Relaxed point defects in C5H4O2N4 (P-1)

Each is one defect in a periodic cell, named by the atoms that it adds and removes. Nearby atoms may have rearranged, and its site needn't be the most stable one. Unless it was free, the lattice is the bulk crystal's, which may come from another functional.

As in place of one O atom (AsC40H32N32O15, atomic moments summing to 0.4 μB), loosely relaxed in r2SCAN+rVV10:
120
Lattice="-5.779 7.8932 -0.0346 -2.1896 -2.4078 -10.9454 -8.8651 -7.5357 0.1986" pbc="T T T"
H -5.889 -0.933 -10.452
H -13.906 -0.54 -10.457
H -6.844 0.569 -10.529
H -8.907 -6.82 -10.414
H -12.935 0.897 -10.195
O -8.18 -1.914 -10.077
H -5.133 0.623 -10.07
C -6.055 0.039 -9.99
C -13.915 0.448 -9.996
O -14.978 -2.461 -9.931
N -6.584 4.052 -9.6
N -11.414 -7.736 -9.547
N -10.537 0.373 -9.538
O -5.977 2.981 -9.478
N -8.434 -2.992 -9.408
C -2.703 -1.301 -9.396
C -10.594 -0.762 -9.265
As -7.168 -4.252 -9.112
C -7.9 4.136 -9.086
C -2.907 -2.618 -8.961
C -9.733 -3.125 -8.937
C -10.68 -2.113 -8.911
C -6.405 -0.136 -8.568
C -14.114 0.307 -8.537
N -8.491 3.083 -8.487
N -10.232 -4.275 -8.41
N -4.008 -3.027 -8.263
N -11.782 -2.699 -8.339
H -7.652 1.608 -8.214
H -9.491 -5.795 -8.06
H -12.626 -2.146 -8.097
C -11.482 -3.982 -8.034
H -4.805 -2.385 -8.013
C -9.634 3.549 -7.99
N -7.174 0.737 -7.864
H -12.395 -5.887 -7.818
N -5.961 -1.116 -7.776
N -13.624 -0.68 -7.787
N -9.013 -6.686 -7.735
H -10.739 1.787 -7.582
C -12.392 -4.91 -7.328
H -13.406 -4.514 -7.288
C -10.547 2.768 -7.134
H -5.704 -4.594 -6.92
C -6.461 -0.843 -6.551
C -7.222 0.314 -6.567
O -2.737 -0.903 -6.546
C -13.998 -0.397 -6.524
C -8.956 -7.116 -6.44
O -10.087 -0.783 -6.379
N -6.685 4.057 -6.363
H -12.041 -5.06 -6.3
H -10.077 2.599 -6.158
N -8.249 -3.718 -6.045
O -5.364 -2.575 -5.563
O -12.873 -2.172 -5.637
C -7.892 0.985 -5.538
C -7.29 4.579 -5.516
C -9.599 -6.483 -5.37
N -6.168 -1.639 -5.421
N -13.652 -1.23 -5.432
N -3.273 -0.675 -5.447
N -10.63 -0.512 -5.294
C -8.853 -3.146 -5.23
O -4.075 0.249 -5.24
O -11.411 0.436 -5.115
N -8.466 1.558 -4.702
H -4.79 3.022 -4.589
N -10.17 -5.975 -4.491
C -7.975 5.198 -4.464
C -2.951 -1.531 -4.372
H -6.302 -4.713 -4.305
O -6.727 -1.351 -4.349
O -14.157 -0.964 -4.328
C -9.549 -2.495 -4.206
C -10.329 -1.347 -4.193
H -3.467 2.408 -3.58
C -4.451 2.875 -3.557
C -6.011 -4.874 -3.261
H -10.812 2.54 -3.277
N -7.975 4.719 -3.189
N -3.397 -1.305 -3.12
H -4.387 3.863 -3.091
N -10.791 -1.092 -2.952
N -9.556 -2.926 -2.911
H -7.473 3.842 -2.856
H -5.955 -3.892 -2.783
C -5.43 2.045 -2.827
H -4.439 0.115 -2.736
C -7.033 -5.695 -2.582
H -9.065 -3.793 -2.564
H -11.875 0.236 -2.593
N -5.243 0.736 -2.499
N -6.642 2.445 -2.452
C -2.921 -2.317 -2.393
N -12.677 0.871 -2.351
N -8.233 -5.257 -2.202
C -10.31 -2.067 -2.178
C -6.384 0.273 -1.909
C -7.237 1.364 -1.898
C -13.847 0.431 -1.799
C -8.875 -6.337 -1.71
O -9.225 2.43 -1.566
C -6.548 -1.044 -1.458
O -10.829 -5.208 -1.389
C -14.087 -0.902 -1.437
N -8.565 1.389 -1.423
N -10.217 -6.275 -1.263
N -5.407 5.525 -1.331
N -6.643 -2.142 -1.076
C -3.163 -2.521 -0.956
O -1.833 0.224 -0.969
O -8.996 0.349 -0.889
H -4.078 -3.109 -0.822
C -10.584 -2.232 -0.74
H -11.497 -2.82 -0.603
H -3.299 -1.551 -0.476
H -8.122 4.828 -0.517
H -10.74 -1.255 -0.282
H -9.765 -2.755 -0.24

As in place of one O atom (AsC40H32N32O15, charge +2, atomic moments summing to 0.7 μB), loosely relaxed in r2SCAN+rVV10:
120
Lattice="-5.779 7.8932 -0.0346 -2.1896 -2.4078 -10.9454 -8.8651 -7.5357 0.1986" pbc="T T T"
H -6.932 0.797 -10.618
H -6.055 -0.775 -10.457
H -8.606 -6.932 -10.375
H -13.435 -0.559 -10.397
H -5.242 0.748 -10.087
O -15.204 -2.217 -9.992
C -6.204 0.221 -10.041
H -12.653 0.989 -10.026
C -13.579 0.412 -9.92
N -9.926 0.089 -9.669
N -6.809 4.291 -9.676
N -11.606 -7.518 -9.632
O -7.618 -2.437 -9.636
O -6.215 3.214 -9.561
C -2.934 -1.084 -9.504
C -10.1 -0.99 -9.267
O -7.56 -4.575 -9.167
N -8.148 -3.491 -9.223
C -8.138 4.364 -9.175
C -3.164 -2.403 -9.088
C -9.5 -3.427 -8.83
C -10.321 -2.306 -8.829
C -6.625 0.103 -8.643
N -8.747 3.302 -8.61
N -4.305 -2.841 -8.459
C -13.864 0.219 -8.485
N -10.154 -4.509 -8.363
H -7.918 1.881 -8.429
N -11.508 -2.755 -8.328
H -5.115 -2.221 -8.221
C -9.937 3.734 -8.183
H -12.314 -2.119 -8.11
H -9.353 -5.962 -8.03
C -11.373 -4.08 -8.045
N -7.441 1.011 -8.029
H -12.436 -5.892 -7.903
H -11.014 1.944 -7.862
N -6.229 -0.871 -7.804
N -8.857 -6.841 -7.701
N -13.376 -0.769 -7.731
H -13.398 -4.439 -7.488
C -12.419 -4.912 -7.417
C -10.914 2.938 -7.415
H -6.11 -4.472 -7.335
C -7.584 0.637 -6.745
O -2.794 -0.907 -6.636
C -6.815 -0.574 -6.631
C -13.849 -0.547 -6.489
N -6.49 3.953 -6.53
C -8.871 -7.301 -6.416
H -12.177 -5.062 -6.357
H -10.55 2.796 -6.391
O -10.074 -0.766 -6.33
N -8.392 -3.819 -5.989
C -8.233 1.346 -5.735
O -12.73 -2.32 -5.599
C -7.048 4.422 -5.625
N -6.819 -1.2 -5.455
N -3.305 -0.996 -5.542
C -9.613 -6.73 -5.371
N -13.545 -1.405 -5.411
O -5.853 -2.266 -5.269
N -10.64 -0.499 -5.254
C -8.944 -3.203 -5.169
O -4.305 -0.163 -5.178
O -11.434 0.439 -5.092
N -8.711 1.905 -4.83
C -2.947 -1.877 -4.56
C -7.792 4.977 -4.575
N -10.279 -6.303 -4.515
O -14.136 -1.216 -4.327
H -6.38 -4.654 -4.16
H -4.712 3.406 -4.247
C -9.581 -2.486 -4.144
C -10.343 -1.322 -4.138
As -5.536 -1.027 -3.963
H -3.294 2.615 -3.525
N -3.559 -1.775 -3.348
H -10.914 2.369 -3.27
C -4.236 3.116 -3.305
N -7.829 4.512 -3.309
C -6.063 -4.959 -3.156
N -10.816 -1.049 -2.903
H -7.233 3.651 -2.912
N -9.597 -2.897 -2.839
H -4.042 4.041 -2.752
H -5.905 -4.059 -2.552
C -8.758 5.206 -2.588
C -7.135 -5.765 -2.538
H -9.129 -3.773 -2.492
H -12.007 0.156 -2.549
C -5.157 2.249 -2.547
N -6.467 2.465 -2.411
N -12.829 0.788 -2.338
N -8.333 -5.298 -2.194
C -10.347 -2.021 -2.117
N -4.826 1.061 -1.959
C -14.03 0.363 -1.857
C -9.027 -6.377 -1.772
H -3.855 0.715 -1.796
O -9.117 2.183 -1.756
C -6.973 1.406 -1.745
C -5.447 6.576 -1.684
N -1.518 1.266 -1.63
N -8.364 1.255 -1.458
O -10.89 -5.149 -1.356
O -2.175 0.204 -1.446
C -5.981 0.497 -1.445
N -5.679 5.485 -1.35
C -8.995 5.009 -1.154
C -6.114 -0.855 -1.093
H -4.185 -3.368 -0.957
N -6.246 -2.011 -1.006
O -8.7 0.192 -0.919
C -10.629 -2.167 -0.676
H -8.211 4.389 -0.718
H -3.248 -1.915 -0.615
H -11.612 -2.629 -0.536
H -9.885 -2.801 -0.188
H -10.662 -1.184 -0.203

Si in place of one N atom (C40H32N31O16Si, charge -1), loosely relaxed in r2SCAN+rVV10:
120
Lattice="-5.779 7.8932 -0.0346 -2.1896 -2.4078 -10.9454 -8.8651 -7.5357 0.1986" pbc="T T T"
H -8.71 -7.044 -10.459
O -7.33 -2.382 -10.476
H -6.101 -0.757 -10.451
H -6.956 0.808 -10.462
H -13.457 -0.619 -10.4
H -5.22 0.767 -10.073
H -12.791 1.012 -10.061
C -6.169 0.227 -9.975
C -13.666 0.359 -9.967
O -15.091 -2.285 -9.926
N -9.92 0.073 -9.662
Si -7.787 -3.58 -9.611
N -6.652 4.227 -9.561
N -11.564 -7.646 -9.545
C -2.86 -1.211 -9.403
O -5.992 3.194 -9.4
C -10.129 -1.023 -9.323
O -7.063 -4.867 -9.168
C -7.979 4.255 -9.074
C -9.517 -3.449 -8.984
C -3.044 -2.539 -8.992
C -10.357 -2.347 -8.917
C -6.474 0.024 -8.55
C -13.957 0.22 -8.529
N -8.551 3.174 -8.51
N -10.185 -4.509 -8.415
N -4.166 -3.008 -8.368
N -11.52 -2.764 -8.306
H -7.721 1.751 -8.15
H -9.435 -5.874 -8.115
H -4.976 -2.392 -8.133
H -12.312 -2.143 -8.069
C -9.75 3.575 -8.087
C -11.378 -4.073 -8.007
N -8.921 -6.788 -7.774
N -6.025 -0.983 -7.792
N -13.478 -0.756 -7.75
N -7.231 0.876 -7.807
H -12.455 -5.876 -7.731
H -10.694 1.733 -7.732
C -12.375 -4.886 -7.274
H -5.91 -4.756 -7.291
H -13.354 -4.408 -7.257
C -10.676 2.738 -7.303
C -6.511 -0.747 -6.557
C -8.915 -7.207 -6.479
O -2.778 -0.945 -6.497
C -13.926 -0.475 -6.51
C -7.274 0.414 -6.525
O -10.113 -0.756 -6.372
H -10.31 2.663 -6.271
H -12.044 -5.033 -6.24
N -6.739 4.028 -6.247
N -8.255 -3.681 -6.04
O -5.417 -2.521 -5.637
O -12.833 -2.237 -5.558
N -6.211 -1.584 -5.46
C -7.963 1.048 -5.485
C -9.584 -6.556 -5.434
N -13.619 -1.288 -5.402
N -3.311 -0.682 -5.405
C -7.329 4.575 -5.405
N -10.655 -0.492 -5.287
C -8.874 -3.127 -5.226
O -4.1 0.257 -5.218
O -11.433 0.456 -5.098
N -10.158 -6.024 -4.572
N -8.556 1.586 -4.64
H -4.806 3.007 -4.487
H -6.336 -4.675 -4.371
O -6.758 -1.328 -4.372
C -8.009 5.221 -4.366
C -2.998 -1.514 -4.306
O -14.16 -1.007 -4.315
C -9.58 -2.481 -4.203
C -10.358 -1.332 -4.188
H -3.522 2.357 -3.453
H -10.818 2.59 -3.368
C -4.497 2.844 -3.449
C -6.02 -4.828 -3.333
N -3.452 -1.263 -3.062
N -8.012 4.779 -3.076
H -4.423 3.824 -2.972
H -5.958 -3.843 -2.862
N -9.596 -2.918 -2.91
N -10.827 -1.083 -2.948
H -4.563 0.085 -2.669
C -5.511 2.028 -2.748
H -7.517 3.904 -2.732
C -7.023 -5.652 -2.629
H -9.085 -3.776 -2.568
H -11.849 0.281 -2.612
N -5.374 0.707 -2.465
N -12.649 0.921 -2.376
N -6.709 2.466 -2.368
N -8.229 -5.227 -2.253
C -2.974 -2.25 -2.297
C -10.351 -2.061 -2.175
C -6.531 0.271 -1.889
C -7.344 1.391 -1.851
C -13.81 0.469 -1.816
C -8.85 -6.309 -1.742
C -6.761 -1.058 -1.501
O -9.294 2.519 -1.539
O -10.814 -5.203 -1.407
C -14.027 -0.863 -1.435
N -8.683 1.45 -1.411
N -10.19 -6.265 -1.289
N -5.329 5.566 -1.315
N -6.964 -2.167 -1.208
O -1.79 0.229 -0.997
C -3.232 -2.416 -0.859
O -9.175 0.413 -0.931
H -4.133 -3.018 -0.705
C -10.619 -2.229 -0.734
H -11.522 -2.83 -0.592
H -3.423 -1.442 -0.404
H -8.191 4.96 -0.392
H -10.788 -1.256 -0.273
H -9.79 -2.739 -0.236

Si in place of one N atom (C40H32N31O16Si, charge +1), loosely relaxed in r2SCAN+rVV10:
120
Lattice="-5.779 7.8932 -0.0346 -2.1896 -2.4078 -10.9454 -8.8651 -7.5357 0.1986" pbc="T T T"
H -6.605 -0.831 -10.475
H -14.338 -0.086 -10.505
H -7.39 0.786 -10.524
H -5.623 0.642 -10.381
H -13.49 -1.634 -10.162
C -6.58 0.194 -10.092
O -15.601 -1.57 -10.007
C -14.267 -0.943 -9.834
Si -7.935 -4.244 -9.728
O -7.6 -5.82 -9.56
O -6.881 -3.127 -9.614
N -9.712 -0.403 -9.607
N -12.065 -7.312 -9.494
N -15.768 -2.782 -9.359
C -3.302 -0.893 -9.381
O -14.857 -3.574 -9.238
C -9.969 -1.476 -9.237
C -8.187 4.609 -9.141
C -3.377 -2.25 -9.026
C -9.602 -3.951 -8.948
H -8.033 -6.282 -8.818
C -10.303 -2.773 -8.805
C -6.705 0.12 -8.623
N -8.688 3.451 -8.641
N -4.442 -2.825 -8.472
N -10.394 -4.911 -8.354
C -14.146 -0.575 -8.408
H -10.118 -5.901 -8.251
H -5.336 -2.287 -8.273
C -9.922 3.742 -8.251
H -7.849 1.892 -8.211
N -11.482 -3.065 -8.148
H -10.973 1.91 -8.146
C -11.523 -4.366 -7.869
H -12.258 -2.39 -7.879
N -6.204 -0.845 -7.852
N -7.371 1.034 -7.865
N -9.046 -7.442 -7.794
H -4.021 1.569 -7.849
C -10.847 2.828 -7.564
N -13.498 -1.367 -7.549
H -6.032 -4.583 -7.368
C -12.589 -5.054 -7.129
H -13.449 -4.393 -7.009
C -6.582 -0.546 -6.594
C -7.321 0.63 -6.56
H -10.423 2.545 -6.593
C -8.825 -7.61 -6.459
O -2.897 -0.85 -6.506
O -10.035 -0.672 -6.471
N -6.801 4.159 -6.365
C -13.788 -0.843 -6.349
N -8.273 -3.681 -6.194
H -12.225 -5.35 -6.141
O -5.492 -2.34 -5.701
C -9.401 -6.789 -5.47
N -6.249 -1.379 -5.496
C -7.968 1.286 -5.506
C -7.352 4.698 -5.491
C -8.822 -3.083 -5.358
N -3.344 -0.582 -5.378
N -10.549 -0.409 -5.371
O -12.509 -2.389 -5.285
N -13.369 -1.5 -5.175
O -11.355 0.515 -5.177
O -4.113 0.36 -5.135
N -9.93 -6.13 -4.669
N -8.538 1.825 -4.645
H -4.72 3.159 -4.543
H -6.256 -4.536 -4.435
O -6.735 -1.095 -4.386
C -7.973 5.336 -4.411
C -9.459 -2.4 -4.311
C -2.96 -1.404 -4.298
C -10.204 -1.231 -4.271
O -13.907 -1.168 -4.106
H -10.729 2.592 -3.543
H -3.391 2.573 -3.525
C -4.383 3.023 -3.51
C -5.901 -4.776 -3.427
N -7.894 4.903 -3.122
N -9.477 -2.854 -3.024
N -3.333 -1.143 -3.025
N -10.665 -0.986 -3.026
H -4.345 4.013 -3.049
H -5.754 -3.828 -2.901
C -5.352 2.179 -2.797
H -7.394 4.032 -2.806
C -6.915 -5.593 -2.73
H -8.994 -3.732 -2.697
H -11.75 0.336 -2.716
H -4.332 0.259 -2.681
N -5.15 0.889 -2.466
N -12.552 0.978 -2.476
N -6.588 2.577 -2.435
N -8.115 -5.158 -2.34
C -2.801 -2.126 -2.293
C -10.212 -1.991 -2.275
C -6.303 0.42 -1.889
C -13.711 0.538 -1.902
C -7.172 1.507 -1.899
C -8.744 -6.233 -1.821
O -10.706 -5.123 -1.476
O -9.184 2.531 -1.509
C -13.92 -0.768 -1.435
N -8.519 1.499 -1.422
N -10.071 -6.175 -1.332
C -6.375 -0.799 -1.259
N -5.214 5.698 -1.203
O -1.651 0.34 -0.975
O -8.923 0.422 -0.954
C -2.909 -2.311 -0.835
C -10.492 -2.189 -0.836
H -11.526 -2.528 -0.705
N -6.3 -1.761 -0.596
H -9.304 4.704 -0.646
H -7.695 5.388 -0.451
H -9.834 -2.943 -0.402
H -3.342 -1.432 -0.358
H -10.374 -1.243 -0.306

Si in place of one N atom (C40H32N31O16Si, charge +3), loosely relaxed in r2SCAN+rVV10:
120
Lattice="-5.779 7.8932 -0.0346 -2.1896 -2.4078 -10.9454 -8.8651 -7.5357 0.1986" pbc="T T T"
H -14.117 -0.384 -10.58
H -6.154 -0.793 -10.462
H -6.954 0.817 -10.485
H -8.794 -6.565 -10.376
H -12.866 0.841 -10.227
H -5.217 0.664 -10.114
C -8.129 -7.348 -10.011
O -7.837 -2.429 -9.971
O -14.969 -2.333 -9.999
C -6.201 0.194 -9.997
N -10.205 0.108 -9.715
N -6.563 4.221 -9.571
N -11.322 -7.537 -9.424
N -8.249 -3.435 -9.372
C -10.292 -0.996 -9.352
O -5.94 3.169 -9.39
C -2.655 -1.108 -9.315
O -7.601 -4.47 -9.182
C -7.871 4.313 -9.055
C -9.582 -3.398 -8.883
C -2.888 -2.441 -8.946
C -10.45 -2.321 -8.917
C -6.491 0.039 -8.559
C -14.076 0.302 -8.606
N -8.51 3.244 -8.539
N -4.045 -2.874 -8.364
N -11.617 -2.799 -8.372
N -10.186 -4.471 -8.329
H -12.454 -2.21 -8.219
H -7.721 1.791 -8.185
H -4.851 -2.248 -8.124
H -10.857 1.93 -8.057
C -9.701 3.688 -8.144
H -9.534 -5.769 -8.05
C -11.428 -4.094 -8.008
N -13.553 -0.701 -7.921
H -12.471 -5.917 -7.776
N -6.029 -0.952 -7.786
N -7.243 0.909 -7.833
N -9.001 -6.722 -7.74
C -10.735 2.86 -7.493
H -5.908 -4.506 -7.398
C -12.414 -4.932 -7.302
H -13.399 -4.467 -7.284
C -6.504 -0.695 -6.555
C -13.886 -0.456 -6.627
C -8.899 -7.165 -6.491
C -7.271 0.471 -6.54
H -10.401 2.603 -6.481
O -2.727 -0.787 -6.399
O -9.929 -0.735 -6.391
H -12.081 -5.093 -6.27
N -6.646 4.214 -6.111
N -8.146 -3.823 -5.871
O -12.708 -2.201 -5.741
O -5.413 -2.45 -5.607
N -13.379 -1.189 -5.62
C -7.954 1.087 -5.483
C -9.513 -6.564 -5.376
N -6.224 -1.53 -5.447
N -10.496 -0.642 -5.322
N -3.317 -0.558 -5.329
C -7.278 4.733 -5.281
O -4.136 0.358 -5.159
O -11.391 0.277 -5.062
C -8.731 -3.278 -5.027
H -6.065 -4.863 -4.858
N -8.555 1.525 -4.585
N -10.007 -6.077 -4.442
O -6.816 -1.296 -4.373
H -4.611 2.787 -4.375
O -13.628 -0.727 -4.345
C -8.009 5.365 -4.262
C -10.291 -1.476 -4.245
C -3.029 -1.393 -4.224
C -9.525 -2.608 -4.084
C -5.815 -4.924 -3.789
H -10.539 2.674 -3.798
Si -12.381 0.032 -3.415
H -5.966 -3.936 -3.345
C -4.429 2.718 -3.295
C -12.448 1.955 -3.192
N -11.03 -1.213 -3.117
H -3.465 2.228 -3.14
N -3.532 -1.155 -2.99
N -8.051 4.927 -2.967
H -4.434 3.731 -2.885
N -9.781 -3.001 -2.802
C -5.531 1.963 -2.675
H -4.62 -0.086 -2.631
H -7.536 4.096 -2.617
N -7.66 -5.616 -2.39
N -5.458 0.602 -2.391
N -6.707 2.463 -2.352
H -9.413 -3.86 -2.335
C -10.677 -2.17 -2.217
C -3.054 -2.126 -2.207
C -13.615 -0.073 -1.942
C -6.632 0.229 -1.875
C -7.415 1.417 -1.859
C -8.323 -6.708 -1.836
C -5.303 6.303 -1.602
C -6.954 -1.08 -1.472
N -8.701 1.581 -1.476
O -9.333 2.615 -1.522
O -10.047 -5.222 -1.346
N -9.63 -6.384 -1.243
N -5.625 5.262 -1.177
N -7.275 -2.14 -1.114
O -9.316 0.439 -0.999
O -1.394 0.241 -0.91
H -11.996 -2.992 -0.798
C -11.131 -2.316 -0.834
C -3.337 -2.285 -0.768
H -4.287 -2.816 -0.634
H -10.117 0.794 -0.547
H -11.455 -1.363 -0.41
H -3.437 -1.305 -0.296
H -8.325 5.036 -0.311
H -10.337 -2.763 -0.227

Si in place of one N atom (C40H32N31O16Si, atomic moments summing to 0.7 μB), loosely relaxed in r2SCAN+rVV10:
120
Lattice="-5.779 7.8932 -0.0346 -2.1896 -2.4078 -10.9454 -8.8651 -7.5357 0.1986" pbc="T T T"
H -5.989 -0.686 -10.503
H -6.948 0.826 -10.532
H -8.817 -6.93 -10.4
H -13.421 -0.384 -10.38
H -5.243 0.847 -10.056
C -6.17 0.266 -10.006
H -12.9 1.289 -10.036
O -15.061 -2.225 -9.879
C -13.715 0.562 -9.924
Si -8.079 -3.318 -9.787
N -10.114 0.215 -9.609
N -6.647 4.274 -9.558
N -11.533 -7.571 -9.499
O -6.938 -4.278 -9.469
C -2.827 -1.14 -9.366
O -6.009 3.222 -9.431
C -10.364 -0.872 -9.278
C -7.978 4.311 -9.079
C -9.704 -3.294 -9.004
C -3.025 -2.471 -8.972
C -10.568 -2.21 -8.899
C -6.528 0.053 -8.59
C -13.982 0.371 -8.485
N -8.577 3.226 -8.546
N -10.299 -4.386 -8.422
N -4.159 -2.933 -8.365
N -11.679 -2.674 -8.26
H -7.751 1.812 -8.206
H -4.973 -2.328 -8.129
C -9.771 3.64 -8.12
H -9.474 -5.787 -8.047
C -11.491 -3.988 -7.981
H -12.476 -2.054 -8.004
N -7.267 0.929 -7.861
H -12.605 -5.777 -7.807
N -6.105 -0.961 -7.828
N -8.944 -6.656 -7.706
N -13.506 -0.621 -7.729
H -10.722 1.796 -7.743
H -5.964 -4.666 -7.413
C -10.737 2.82 -7.363
C -12.46 -4.841 -7.259
H -13.417 -4.334 -7.13
C -6.574 -0.696 -6.587
C -7.309 0.48 -6.574
C -13.961 -0.373 -6.484
C -8.948 -7.108 -6.419
O -2.785 -0.95 -6.445
O -10.071 -0.768 -6.382
N -6.708 4.047 -6.356
H -12.062 -5.1 -6.272
H -10.444 2.793 -6.307
N -8.279 -3.695 -6.12
O -5.503 -2.464 -5.631
O -12.887 -2.173 -5.58
N -6.271 -1.507 -5.468
C -7.985 1.138 -5.537
C -7.311 4.541 -5.491
C -9.637 -6.49 -5.368
N -13.667 -1.226 -5.394
C -8.869 -3.157 -5.272
N -3.3 -0.735 -5.334
N -10.619 -0.515 -5.296
O -4.09 0.191 -5.096
O -11.403 0.426 -5.106
N -8.56 1.698 -4.695
N -10.227 -5.983 -4.502
H -4.901 2.891 -4.46
H -6.344 -4.77 -4.37
O -6.792 -1.196 -4.382
C -7.984 5.126 -4.412
C -2.96 -1.606 -4.274
O -14.22 -0.978 -4.308
C -9.557 -2.522 -4.229
C -10.321 -1.363 -4.204
H -3.472 2.175 -3.657
C -4.43 2.666 -3.495
H -10.83 2.435 -3.399
C -6.014 -4.949 -3.34
N -7.942 4.629 -3.144
N -3.356 -1.399 -3
N -10.783 -1.121 -2.959
H -4.282 3.63 -2.99
H -5.911 -3.974 -2.859
N -9.574 -2.975 -2.941
H -7.46 3.752 -2.843
C -5.351 1.861 -2.681
C -7.032 -5.748 -2.627
H -9.079 -3.843 -2.604
H -11.864 0.191 -2.598
H -4.308 -0.002 -2.452
N -12.668 0.826 -2.361
N -6.596 2.291 -2.371
C -2.855 -2.421 -2.302
N -8.232 -5.308 -2.246
C -10.317 -2.114 -2.198
N -5.076 0.652 -2.168
C -13.828 0.391 -1.786
C -8.861 -6.378 -1.716
C -7.162 1.313 -1.675
O -9.228 2.261 -1.594
C -6.596 -1.171 -1.527
O -10.811 -5.244 -1.383
N -6.877 -2.295 -1.442
C -14.048 -0.94 -1.402
C -6.169 0.223 -1.333
N -8.507 1.281 -1.333
N -5.346 5.486 -1.289
N -10.196 -6.309 -1.249
O -1.806 0.201 -0.927
C -8.818 5.234 -0.897
C -10.598 -2.29 -0.76
O -8.908 0.231 -0.765
H -3.944 -3.251 -0.699
H -11.524 -2.86 -0.634
H -7.983 4.672 -0.473
H -9.795 -2.838 -0.261
H -3.162 -1.72 -0.329
H -10.736 -1.315 -0.291
O -5.793 0.304 0.062

Si in place of one N atom (C40H32N31O16Si, charge +2, atomic moments summing to 0.7 μB), loosely relaxed in r2SCAN+rVV10:
120
Lattice="-5.779 7.8932 -0.0346 -2.1896 -2.4078 -10.9454 -8.8651 -7.5357 0.1986" pbc="T T T"
H -14.131 -0.37 -10.557
H -6.145 -0.784 -10.476
H -6.941 0.826 -10.474
H -8.801 -6.554 -10.351
H -12.873 0.856 -10.234
H -5.205 0.665 -10.105
C -8.129 -7.334 -9.993
O -7.861 -2.372 -10.015
O -15.001 -2.315 -9.965
C -6.188 0.195 -9.994
N -10.196 0.157 -9.756
N -6.583 4.226 -9.551
N -11.411 -7.545 -9.407
N -8.269 -3.379 -9.406
C -10.297 -0.937 -9.37
O -5.95 3.178 -9.379
C -2.71 -1.122 -9.303
O -7.613 -4.408 -9.222
C -7.895 4.306 -9.039
C -9.597 -3.344 -8.908
C -2.924 -2.459 -8.934
C -10.458 -2.259 -8.93
C -6.484 0.02 -8.558
C -14.063 0.328 -8.58
N -8.525 3.229 -8.526
N -10.194 -4.417 -8.352
N -4.08 -2.904 -8.36
N -11.617 -2.732 -8.37
H -12.444 -2.128 -8.19
H -7.718 1.763 -8.174
H -4.888 -2.276 -8.119
H -10.888 1.903 -8.055
C -9.724 3.66 -8.136
H -9.488 -5.807 -8.03
C -11.425 -4.03 -8.013
N -13.529 -0.676 -7.892
H -12.464 -5.855 -7.785
N -6.024 -0.972 -7.792
N -7.238 0.885 -7.826
N -8.979 -6.714 -7.726
C -10.755 2.827 -7.485
H -5.926 -4.537 -7.37
C -12.401 -4.876 -7.299
H -13.387 -4.413 -7.26
C -6.501 -0.721 -6.556
C -13.875 -0.437 -6.602
C -8.885 -7.163 -6.459
C -7.267 0.44 -6.536
H -10.412 2.551 -6.482
O -2.762 -0.803 -6.397
O -9.982 -0.71 -6.445
H -12.052 -5.048 -6.275
N -6.653 4.204 -6.109
N -8.137 -3.824 -5.922
O -12.67 -2.182 -5.722
O -5.373 -2.457 -5.616
N -13.373 -1.186 -5.593
C -7.953 1.065 -5.486
C -9.511 -6.571 -5.352
N -6.195 -1.546 -5.45
N -10.558 -0.7 -5.355
N -3.324 -0.558 -5.318
C -7.274 4.738 -5.28
C -8.747 -3.299 -5.079
O -4.135 0.363 -5.14
O -11.46 0.257 -5.035
H -6.112 -4.87 -4.855
N -8.537 1.547 -4.6
N -10.031 -6.102 -4.422
O -6.763 -1.306 -4.366
H -4.592 2.795 -4.365
C -10.321 -1.518 -4.296
O -13.667 -0.765 -4.306
C -7.995 5.374 -4.258
C -3.017 -1.387 -4.213
C -9.535 -2.637 -4.135
C -5.84 -4.941 -3.792
H -10.564 2.659 -3.826
Si -12.371 0.007 -3.46
H -5.985 -3.958 -3.337
C -4.423 2.728 -3.283
C -12.46 1.927 -3.191
N -11.035 -1.251 -3.144
H -3.461 2.238 -3.119
N -3.515 -1.15 -2.977
N -8.029 4.935 -2.963
H -4.43 3.742 -2.877
N -9.763 -3.021 -2.825
C -5.53 1.974 -2.673
H -4.632 -0.062 -2.621
H -7.516 4.1 -2.618
N -7.66 -5.643 -2.373
H -9.364 -3.858 -2.365
N -5.464 0.614 -2.392
N -6.71 2.47 -2.356
C -10.649 -2.2 -2.243
C -3.031 -2.121 -2.199
C -13.583 -0.101 -1.935
C -6.643 0.238 -1.885
C -7.424 1.425 -1.871
C -8.307 -6.744 -1.822
C -5.268 6.276 -1.592
C -6.957 -1.072 -1.481
N -8.713 1.585 -1.493
O -9.342 2.621 -1.54
O -10.044 -5.271 -1.329
N -9.617 -6.428 -1.231
N -5.592 5.238 -1.162
N -7.262 -2.132 -1.11
O -9.328 0.445 -1.019
O -1.378 0.19 -0.901
H -11.957 -2.996 -0.789
C -11.088 -2.331 -0.847
C -3.314 -2.287 -0.76
H -4.266 -2.813 -0.627
H -10.145 0.794 -0.59
H -11.402 -1.37 -0.435
H -3.407 -1.31 -0.283
H -8.305 5.028 -0.305
H -10.291 -2.765 -0.237
